Relaxed structures: P21/c ZnAs2(100) on Pnma Sb2Se3(101)

2 cells of ZnAs2(100) on 2 of Sb2Se3(101), with [010] along [010]; the film is strained by +4.7% and +4.3% in the plane and −3.9% along its normal. The learned potential PET-MAD placed the film on the substrate, for up to three pairs of terminations. DFT then relaxed up to 6 Å on each side of the interface, with the rest of the substrate held and the rest of the film rigid, and the same atoms of each slab alone.

The strained slab of P21/c ZnAs2(100) alone (96 As and 48 Zn atoms), relaxed in r2SCAN+rVV10:
144
Lattice="7.983 0 0 0 16.7098 0 0 0 38.4" pbc="T T F"
As 3.743 1.412 7.017
As 0.796 5.591 7.017
As 3.743 9.766 7.017
As 0.796 13.946 7.017
Zn 1.36 1.397 7.571
Zn 3.179 5.575 7.571
Zn 1.36 9.752 7.571
Zn 3.179 13.93 7.571
As 4.135 3.415 8.445
As 0.374 3.562 8.397
As 0.404 7.594 8.446
As 4.165 7.739 8.4
As 4.135 11.77 8.445
As 0.374 11.917 8.397
As 0.404 15.948 8.446
As 4.165 16.094 8.399
Zn 6.266 3.488 9.764
Zn 6.256 7.666 9.766
Zn 6.266 11.843 9.764
Zn 6.255 16.021 9.766
As 2.229 3.478 10.015
As 2.309 7.655 10.018
As 2.23 11.832 10.015
As 2.309 16.01 10.018
As 6.304 1.398 11.021
As 6.219 5.574 11.021
As 6.304 9.753 11.021
As 6.219 13.929 11.021
Zn 2.259 1.387 11.283
Zn 2.28 5.563 11.283
Zn 2.259 9.742 11.283
Zn 2.28 13.918 11.283
As 0.162 1.414 12.62
As 4.404 1.374 12.576
As 0.135 5.546 12.577
As 4.377 5.589 12.619
As 4.404 9.729 12.576
As 0.162 9.769 12.62
As 0.135 13.901 12.577
As 4.377 13.944 12.619
As 4.895 3.468 13.851
Zn 7.415 3.494 13.899
As 7.627 7.644 13.852
Zn 5.106 7.672 13.896
As 4.895 11.823 13.851
Zn 7.415 11.849 13.899
Zn 5.106 16.027 13.896
As 7.627 15.999 13.852
Zn 3.424 3.467 15.813
Zn 1.114 7.643 15.815
Zn 3.424 11.822 15.813
Zn 1.114 15.998 15.815
As 0.906 3.493 15.859
As 3.635 7.669 15.859
As 0.906 11.848 15.859
As 3.635 16.024 15.859
As 0.389 1.372 17.093
As 4.132 1.413 17.129
As 4.151 5.546 17.095
As 0.409 5.588 17.133
As 0.389 9.727 17.093
As 4.132 9.768 17.129
As 0.409 13.943 17.133
As 4.151 13.901 17.095
Zn 6.27 1.4 18.454
Zn 6.253 5.576 18.458
Zn 6.27 9.755 18.454
Zn 6.253 13.931 18.458
As 2.241 1.382 18.68
As 2.3 5.559 18.686
As 2.241 9.737 18.68
As 2.3 13.914 18.686
As 6.226 3.485 19.715
As 6.297 7.666 19.714
As 6.226 11.84 19.715
As 6.297 16.021 19.714
Zn 2.277 3.468 19.943
Zn 2.262 7.649 19.942
Zn 2.277 11.823 19.943
Zn 2.262 16.004 19.942
As 0.135 3.454 21.265
As 4.377 3.496 21.307
As 4.404 7.636 21.264
As 0.162 7.677 21.308
As 0.135 11.809 21.265
As 4.377 11.851 21.307
As 0.162 16.032 21.308
As 4.404 15.991 21.264
As 4.895 1.376 22.54
As 7.627 5.552 22.54
As 4.895 9.73 22.54
As 7.627 13.907 22.54
Zn 7.415 1.402 22.587
Zn 5.106 5.58 22.584
Zn 7.415 9.757 22.587
Zn 5.106 13.935 22.584
As 0.906 1.401 24.547
Zn 3.424 1.374 24.501
Zn 1.114 5.551 24.503
As 3.635 5.577 24.547
Zn 3.424 9.729 24.501
As 0.906 9.756 24.547
Zn 1.114 13.906 24.503
As 3.635 13.931 24.547
As 0.409 3.496 25.822
As 4.151 3.454 25.783
As 0.389 7.635 25.781
As 4.132 7.676 25.817
As 4.151 11.809 25.783
As 0.409 11.851 25.822
As 0.389 15.99 25.781
As 4.132 16.031 25.817
Zn 6.241 3.483 27.097
Zn 6.282 7.663 27.095
Zn 6.241 11.838 27.097
Zn 6.282 16.018 27.095
As 2.304 3.469 27.39
As 2.237 7.648 27.386
As 2.304 11.824 27.39
As 2.237 16.003 27.386
As 6.222 1.394 28.358
As 6.3 5.572 28.357
As 6.222 9.748 28.358
As 6.3 13.927 28.357
Zn 2.281 1.378 28.645
Zn 2.257 5.558 28.643
Zn 2.281 9.733 28.645
Zn 2.257 13.913 28.643
As 0.151 1.432 29.935
As 4.386 5.611 29.934
As 0.151 9.787 29.935
As 4.386 13.966 29.934
As 4.362 1.332 29.984
As 0.175 5.512 29.98
As 4.362 9.687 29.984
As 0.175 13.867 29.98
Zn 5.4 3.476 30.785
Zn 7.123 7.653 30.786
Zn 5.4 11.831 30.785
Zn 7.123 16.008 30.786
As 7.764 3.458 31.343
As 4.761 7.63 31.346
As 7.764 11.813 31.343
As 4.761 15.985 31.346
